Relaxed structures: Ima2 Sr2In2O5(100) on C2/m Ga2O3(100)

1 cell of Sr2In2O5(100) on 2 of Ga2O3(100), with [001] along [001]; the film is strained by +0.3% and −0.2% in the plane and +0.1% along its normal. The learned potential PET-MAD placed the film on the substrate, for up to three pairs of terminations. DFT then relaxed up to 6 Å on each side of the interface, with the rest of the substrate held and the rest of the film rigid, and the same atoms of each slab alone.

The interface (32 Ga, 12 In, 78 O and 12 Sr atoms), relaxed in r2SCAN+rVV10:
134
Lattice="0 5.807 0 -6.0793 0 0 0 0 61.44" pbc="T T F"
O -4.562 1.219 6.687
O -1.522 1.219 6.687
O -4.56 4.522 6.705
O -1.52 4.522 6.705
Ga -3.042 5.777 6.964
Ga -0.002 5.777 6.964
Ga -4.56 2.866 7.565
Ga -1.52 2.866 7.565
O -3.04 2.854 8.627
O 0 2.854 8.627
O -3.04 5.8 8.855
O 0 5.8 8.855
Ga -4.559 5.769 9.869
Ga -1.52 5.769 9.869
Ga -3.042 2.958 10.575
Ga -0.002 2.958 10.575
O -4.561 4.153 10.71
O -1.522 4.153 10.71
O -4.561 1.573 10.78
O -1.521 1.573 10.78
O -3.04 2.749 12.599
O 0 2.749 12.599
O -3.04 0.141 12.687
O 0 0.141 12.687
Ga -4.559 1.353 12.767
Ga -1.52 1.353 12.767
Ga -3.04 4.341 13.574
Ga 0 4.341 13.574
O -4.559 4.299 14.613
O -1.52 4.299 14.613
O -4.559 1.485 14.697
O -1.52 1.485 14.697
Ga -3.04 1.442 15.736
Ga 0 1.442 15.736
Ga -4.559 4.431 16.543
Ga -1.52 4.431 16.543
O -3.04 5.643 16.623
O 0 5.643 16.623
O -3.04 3.035 16.711
O 0 3.035 16.711
O -4.559 4.206 18.54
O -1.52 4.206 18.54
O -4.559 1.599 18.628
O -1.52 1.599 18.628
Ga -3.04 2.811 18.708
Ga 0 2.811 18.708
Ga -4.559 5.799 19.516
Ga -1.52 5.799 19.516
O -3.04 2.943 20.638
O 0 2.943 20.638
O -3.04 5.756 20.555
O 0 5.756 20.555
Ga -4.559 2.9 21.677
Ga -1.52 2.9 21.677
Ga -3.04 0.081 22.485
Ga 0 0.081 22.485
O -4.559 1.293 22.565
O -1.52 1.293 22.565
O -4.559 4.492 22.653
O -1.52 4.492 22.653
O -3.019 5.664 24.473
O -0.014 5.665 24.482
O -3.018 3.068 24.556
O -0.016 3.064 24.554
Ga -4.559 4.253 24.638
Ga -1.517 4.282 24.655
Ga -2.968 1.454 25.422
Ga -0.044 1.459 25.439
O -4.538 1.427 26.352
O -1.515 1.441 26.551
O -4.565 4.367 26.551
O -1.53 4.396 26.617
Ga -3.067 4.269 27.6
Ga -6.066 4.442 27.633
Ga -4.584 1.511 28.19
O -5.995 0.248 28.503
O -3.071 2.668 28.542
O -5.982 2.825 28.524
O -3.237 0.025 28.628
Ga -1.375 1.584 28.646
O -1.507 1.263 30.488
In -3.163 0.203 30.703
O -4.22 0.257 32.321
O -0.312 3.83 32.46
Sr -0.587 0.505 32.782
Sr -4.056 3.492 32.997
O -2.353 2.039 34.279
O -2.266 4.957 34.397
In -0.774 3.465 34.489
In -3.783 0.539 34.673
O -5.389 1.903 34.664
O -5.189 4.81 34.967
Sr -0.867 0.44 36.268
Sr -3.582 3.371 36.326
O -3.289 0.787 36.785
O -1.2 3.7 36.787
In -4.148 0.316 38.559
O -0.014 1.125 38.559
In -0.343 3.214 38.559
O -4.476 4.035 38.559
O -3.286 0.792 40.331
O -1.201 3.703 40.33
Sr -0.879 0.475 40.828
Sr -3.61 3.395 40.825
O -5.306 1.997 42.259
O -5.242 4.893 42.262
In -3.759 0.561 42.524
In -0.719 3.463 42.524
O -2.204 1.992 42.788
O -2.264 4.903 42.788
Sr -0.57 0.492 44.224
Sr -3.916 3.384 44.222
O -4.24 0.796 44.719
O -0.249 3.691 44.717
In -3.383 0.311 46.491
O -1.437 1.131 46.491
In -1.109 3.22 46.491
O -3.054 4.028 46.491
O -4.241 0.799 48.262
O -0.247 3.695 48.263
Sr -0.571 0.491 48.757
Sr -3.918 3.378 48.761
O -2.263 4.9 50.089
O -2.225 2.014 50.178
In -3.722 0.552 50.375
In -0.681 3.456 50.52
O -5.244 1.973 50.721
O -5.164 4.887 50.711
Sr -3.479 3.412 52.05
Sr -0.792 0.376 52.347
O -1.185 3.741 52.529
O -3.196 0.762 52.726
In -4.213 0.581 54.397
O 0 0.539 54.74

The strained slab of Ima2 Sr2In2O5(100) alone (12 In, 30 O and 12 Sr atoms), relaxed in r2SCAN+rVV10:
54
Lattice="0 5.807 0 -6.0793 0 0 0 0 38.4" pbc="T T F"
O -1.341 0.421 6.922
In -3.119 0.606 7.448
O -4.321 0.831 8.92
O -0.224 3.72 9.181
Sr -0.559 0.33 9.437
Sr -4.026 3.374 9.689
O -2.229 1.914 10.966
O -2.345 4.844 11.004
In -0.744 3.417 11.193
In -3.76 0.527 11.379
O -5.265 1.984 11.525
O -5.241 4.882 11.593
Sr -0.844 0.453 12.947
Sr -3.581 3.372 13.004
O -3.264 0.767 13.468
O -1.175 3.679 13.471
In -4.123 0.296 15.243
O -6.069 1.104 15.243
In -0.318 3.194 15.243
O -4.452 4.014 15.243
O -3.261 0.771 17.015
O -1.177 3.682 17.014
Sr -0.854 0.454 17.512
Sr -3.586 3.374 17.509
O -5.282 1.976 18.943
O -5.217 4.873 18.946
In -3.734 0.54 19.208
In -0.694 3.443 19.208
O -2.18 1.972 19.472
O -2.239 4.882 19.471
Sr -0.545 0.471 20.908
Sr -3.891 3.363 20.906
O -4.215 0.776 21.403
O -0.224 3.671 21.401
In -3.358 0.29 23.175
O -1.412 1.111 23.175
In -1.084 3.199 23.175
O -3.029 4.008 23.175
O -4.216 0.778 24.946
O -0.222 3.675 24.947
Sr -0.546 0.471 25.441
Sr -3.893 3.358 25.445
O -2.238 4.879 26.773
O -2.201 1.993 26.862
In -3.697 0.532 27.059
In -0.656 3.436 27.204
O -5.219 1.953 27.405
O -5.139 4.867 27.395
Sr -3.454 3.392 28.734
Sr -0.767 0.355 29.031
O -1.16 3.721 29.213
O -3.171 0.742 29.41
In -4.188 0.56 31.081
O -6.054 0.518 31.424
